Relaxed structures: R-3m Al4C3(0001) on F-43m BP(110)

6 cells of Al4C3(0001) on 4 of BP(110), with [1-210] along [1-10]; the film is strained by +4.6% and −3.9% in the plane and +0.0% along its normal. The learned potential PET-MAD placed the film on the substrate, for up to three pairs of terminations. DFT then relaxed up to 6 Å on each side of the interface, with the rest of the substrate held and the rest of the film rigid, and the same atoms of each slab alone.

The interface (72 Al, 56 B, 54 C and 56 P atoms), relaxed in r2SCAN+rVV10:
238
Lattice="3.201 0 0 0 18.1078 0 0 0 60.48" pbc="T T F"
P 0.001 1.087 6.882
P 0.001 5.614 6.882
P 0.001 10.141 6.882
P 0.001 14.668 6.882
B 1.602 2.029 7.353
B 1.602 6.556 7.353
B 1.602 11.083 7.353
B 1.602 15.61 7.353
B 0 0.004 8.601
P 1.601 3.427 8.624
B 0 4.531 8.601
P 1.601 7.954 8.624
B 0 9.058 8.601
P 1.601 12.481 8.624
B 0 13.585 8.601
P 1.601 17.008 8.624
P 0.001 1.128 10.221
B 1.602 2.262 10.234
P 0.001 5.655 10.221
B 1.602 6.789 10.234
P 0.001 10.182 10.221
B 1.602 11.316 10.234
P 0.001 14.709 10.221
B 1.602 15.843 10.234
B 0 0 11.828
P 1.601 3.395 11.828
B 0 4.527 11.828
P 1.601 7.922 11.828
B 0 9.054 11.828
P 1.601 12.449 11.828
B 0 13.581 11.828
P 1.601 16.976 11.828
P 0 1.132 13.428
B 1.601 2.263 13.428
P 0 5.659 13.428
B 1.601 6.79 13.428
P 0 10.186 13.428
B 1.601 11.317 13.428
P 0 14.713 13.428
B 1.601 15.844 13.428
B 0 0 15.029
P 1.601 3.395 15.029
B 0 4.527 15.029
P 1.601 7.922 15.029
B 0 9.054 15.029
P 1.601 12.449 15.029
B 0 13.581 15.029
P 1.601 16.976 15.029
P 0 1.132 16.629
B 1.601 2.263 16.629
P 0 5.659 16.629
B 1.601 6.79 16.629
P 0 10.186 16.629
B 1.601 11.317 16.629
P 0 14.713 16.629
B 1.601 15.844 16.629
B 0 0 18.23
P 1.601 3.395 18.23
B 0 4.527 18.23
P 1.601 7.922 18.23
B 0 9.054 18.23
P 1.601 12.449 18.23
B 0 13.581 18.23
P 1.601 16.976 18.23
P 0 1.132 19.83
B 1.601 2.263 19.83
P 0 5.659 19.83
B 1.601 6.79 19.83
P 0 10.186 19.83
B 1.601 11.317 19.83
P 0 14.713 19.83
B 1.601 15.844 19.83
B 0 0 21.431
P 1.601 3.395 21.431
B 0 4.527 21.431
P 1.601 7.922 21.431
B 0 9.054 21.431
P 1.601 12.449 21.431
B 0 13.581 21.431
P 1.601 16.976 21.431
P 0.01 1.125 23.034
B 1.606 2.263 23.034
P 3.194 5.67 23.028
B 1.589 6.796 23.036
P 3.191 10.179 23.035
B 1.595 11.316 23.034
P 0.007 14.724 23.028
B 1.612 15.85 23.036
P 1.603 3.418 24.624
B 3.192 4.54 24.618
B 3.165 9.032 24.635
P 1.597 12.471 24.624
B 0.009 13.593 24.618
B 0.036 18.086 24.634
P 1.561 7.894 24.671
P 1.64 16.948 24.671
P 0.059 1.198 26.2
B 1.649 2.299 26.207
P 3.142 10.251 26.2
B 1.552 11.352 26.207
P 3.124 5.616 26.288
B 1.526 6.742 26.298
P 0.077 14.67 26.287
B 1.674 15.795 26.297
B 3.076 8.891 27.477
B 0.126 17.945 27.476
B 3.078 4.202 27.577
B 0.123 13.255 27.576
P 1.466 7.962 27.905
P 1.736 17.015 27.904
P 1.476 3.248 28.005
P 1.724 12.301 28.004
Al 0.894 2.1 30.451
Al 0.876 8.066 30.52
Al 2.321 11.153 30.454
Al 2.338 17.12 30.521
Al 2.438 5.096 30.727
Al 0.777 14.15 30.727
C 2.478 0.984 30.821
C 0.736 10.037 30.822
C 0.832 4.021 30.939
C 2.383 13.075 30.939
C 2.479 7.023 30.953
C 0.735 16.077 30.953
Al 2.437 1.054 32.777
Al 0.779 10.107 32.778
Al 0.817 4.029 32.87
Al 2.432 7.13 32.864
Al 2.398 13.083 32.87
Al 0.783 16.184 32.864
C 0.824 1.973 33.826
C 2.391 11.027 33.826
C 2.416 4.965 33.874
C 0.82 8.036 33.857
C 0.8 14.019 33.874
C 2.396 17.09 33.857
Al 2.417 2.914 34.832
Al 0.816 5.92 34.835
Al 2.405 8.987 34.831
Al 0.799 11.968 34.832
Al 2.399 14.974 34.835
Al 0.81 18.041 34.83
C 2.408 2.955 36.748
C 0.807 5.973 36.748
C 2.408 8.991 36.748
C 0.807 12.009 36.748
C 2.408 15.027 36.748
C 0.807 18.045 36.748
Al 0.808 1.886 37.087
Al 2.409 4.904 37.087
Al 0.808 7.922 37.087
Al 2.409 10.94 37.087
Al 0.808 13.958 37.087
Al 2.409 16.976 37.087
Al 2.407 2.977 38.898
Al 0.807 5.995 38.898
Al 2.407 9.013 38.898
Al 0.807 12.031 38.898
Al 2.407 15.049 38.898
Al 0.807 18.067 38.898
C 0.807 1.908 39.235
C 2.407 4.926 39.235
C 0.807 7.944 39.235
C 2.407 10.962 39.235
C 0.807 13.98 39.235
C 2.407 16.998 39.235
Al 0.808 1.97 41.15
Al 2.409 4.988 41.15
Al 0.808 8.006 41.15
Al 2.409 11.024 41.15
Al 0.808 14.042 41.15
Al 2.409 17.06 41.15
C 2.41 2.934 42.142
C 0.809 5.952 42.142
C 2.41 8.97 42.142
C 0.809 11.988 42.142
C 2.41 15.006 42.142
C 0.809 18.024 42.142
Al 2.41 0.88 43.135
Al 0.81 3.898 43.135
Al 2.41 6.916 43.135
Al 0.81 9.934 43.135
Al 2.41 12.952 43.135
Al 0.81 15.97 43.135
C 2.408 0.943 45.049
C 0.807 3.961 45.049
C 2.408 6.979 45.049
C 0.807 9.997 45.049
C 2.408 13.015 45.049
C 0.807 16.033 45.049
Al 2.409 2.892 45.387
Al 0.808 5.91 45.387
Al 2.409 8.928 45.387
Al 0.808 11.946 45.387
Al 2.409 14.964 45.387
Al 0.808 17.982 45.387
Al 2.407 0.965 47.199
Al 0.807 3.983 47.199
Al 2.407 7.001 47.199
Al 0.807 10.019 47.199
Al 2.407 13.037 47.199
Al 0.807 16.055 47.199
C 2.407 2.914 47.535
C 0.807 5.932 47.535
C 2.407 8.95 47.535
C 0.807 11.968 47.535
C 2.407 14.986 47.535
C 0.807 18.004 47.535
Al 2.41 2.941 49.446
Al 0.81 5.959 49.446
Al 2.41 8.977 49.446
Al 0.81 11.995 49.446
Al 2.41 15.013 49.446
Al 0.81 18.031 49.446
C 2.41 0.869 50.429
C 0.81 3.887 50.429
C 2.41 6.905 50.429
C 0.81 9.923 50.429
C 2.41 12.941 50.429
C 0.81 15.959 50.429
Al 0.811 1.812 51.436
Al 2.412 4.83 51.436
Al 0.811 7.848 51.436
Al 2.412 10.866 51.436
Al 0.811 13.884 51.436
Al 2.412 16.902 51.436
C 0.808 1.846 53.381
C 2.408 4.864 53.381
C 0.808 7.882 53.381
C 2.408 10.9 53.381
C 0.808 13.918 53.381
C 2.408 16.936 53.381
Al 2.408 0.779 53.612
Al 0.808 3.797 53.612
Al 2.408 6.815 53.612
Al 0.808 9.833 53.612
Al 2.408 12.851 53.612
Al 0.808 15.869 53.612

The strained slab of R-3m Al4C3(0001) alone (72 Al and 54 C atoms), relaxed in r2SCAN+rVV10:
126
Lattice="3.201 0 0 0 18.1078 0 0 0 36" pbc="T T F"
Al 0.808 2.07 6.543
Al 2.408 5.088 6.544
Al 0.807 8.106 6.543
Al 2.408 11.124 6.544
Al 0.807 14.142 6.543
Al 2.408 17.16 6.544
C 2.408 1.006 6.762
C 0.808 4.024 6.762
C 2.408 7.042 6.762
C 0.807 10.06 6.762
C 2.408 13.078 6.762
C 0.808 16.096 6.762
Al 2.408 1.05 8.698
Al 0.808 4.068 8.698
Al 2.408 7.086 8.698
Al 0.808 10.105 8.698
Al 2.408 13.122 8.698
Al 0.808 16.14 8.698
C 0.808 1.989 9.701
C 2.408 5.007 9.701
C 0.808 8.025 9.701
C 2.408 11.043 9.702
C 0.808 14.061 9.7
C 2.408 17.079 9.701
Al 2.408 2.924 10.694
Al 0.807 5.942 10.694
Al 2.408 8.96 10.694
Al 0.807 11.978 10.694
Al 2.408 14.996 10.694
Al 0.808 18.014 10.694
C 2.407 2.962 12.606
C 0.806 5.979 12.606
C 2.407 8.998 12.606
C 0.806 12.015 12.606
C 2.407 15.033 12.606
C 0.806 18.051 12.606
Al 0.807 1.892 12.945
Al 2.408 4.91 12.945
Al 0.807 7.928 12.945
Al 2.408 10.946 12.945
Al 0.807 13.964 12.945
Al 2.408 16.982 12.945
Al 2.406 2.984 14.756
Al 0.806 6.002 14.756
Al 2.406 9.02 14.756
Al 0.806 12.038 14.756
Al 2.406 15.056 14.756
Al 0.806 18.074 14.756
C 0.806 1.914 15.093
C 2.406 4.932 15.093
C 0.806 7.95 15.093
C 2.406 10.968 15.093
C 0.806 13.986 15.093
C 2.406 17.004 15.093
Al 0.807 1.976 17.008
Al 2.408 4.994 17.008
Al 0.807 8.012 17.008
Al 2.408 11.03 17.008
Al 0.807 14.048 17.008
Al 2.408 17.066 17.008
C 2.409 2.94 18
C 0.808 5.958 18
C 2.409 8.976 18
C 0.808 11.994 18
C 2.409 15.012 18
C 0.808 18.03 18
Al 2.409 0.886 18.992
Al 0.809 3.904 18.992
Al 2.409 6.922 18.992
Al 0.809 9.94 18.992
Al 2.409 12.958 18.992
Al 0.809 15.976 18.992
C 2.407 0.95 20.906
C 0.806 3.968 20.906
C 2.407 6.986 20.906
C 0.806 10.003 20.906
C 2.407 13.021 20.906
C 0.806 16.039 20.906
Al 2.408 2.898 21.245
Al 0.807 5.916 21.245
Al 2.408 8.934 21.245
Al 0.807 11.952 21.245
Al 2.408 14.97 21.245
Al 0.807 17.988 21.245
Al 2.406 0.972 23.056
Al 0.806 3.99 23.056
Al 2.406 7.008 23.056
Al 0.806 10.026 23.056
Al 2.406 13.044 23.056
Al 0.806 16.062 23.056
C 2.406 2.92 23.393
C 0.806 5.938 23.393
C 2.406 8.956 23.393
C 0.806 11.974 23.393
C 2.406 14.992 23.393
C 0.806 18.01 23.393
Al 2.409 2.947 25.304
Al 0.809 5.965 25.304
Al 2.409 8.983 25.304
Al 0.809 12.001 25.304
Al 2.409 15.019 25.304
Al 0.809 18.037 25.304
C 2.409 0.875 26.287
C 0.809 3.893 26.287
C 2.409 6.911 26.287
C 0.809 9.929 26.287
C 2.409 12.947 26.287
C 0.809 15.965 26.287
Al 0.81 1.819 27.294
Al 2.411 4.837 27.294
Al 0.81 7.855 27.294
Al 2.411 10.873 27.294
Al 0.81 13.891 27.294
Al 2.411 16.909 27.294
C 0.807 1.853 29.238
C 2.407 4.871 29.238
C 0.807 7.889 29.238
C 2.407 10.907 29.238
C 0.807 13.924 29.238
C 2.407 16.942 29.238
Al 2.407 0.785 29.47
Al 0.807 3.803 29.47
Al 2.407 6.821 29.47
Al 0.807 9.839 29.47
Al 2.407 12.857 29.47
Al 0.807 15.875 29.47
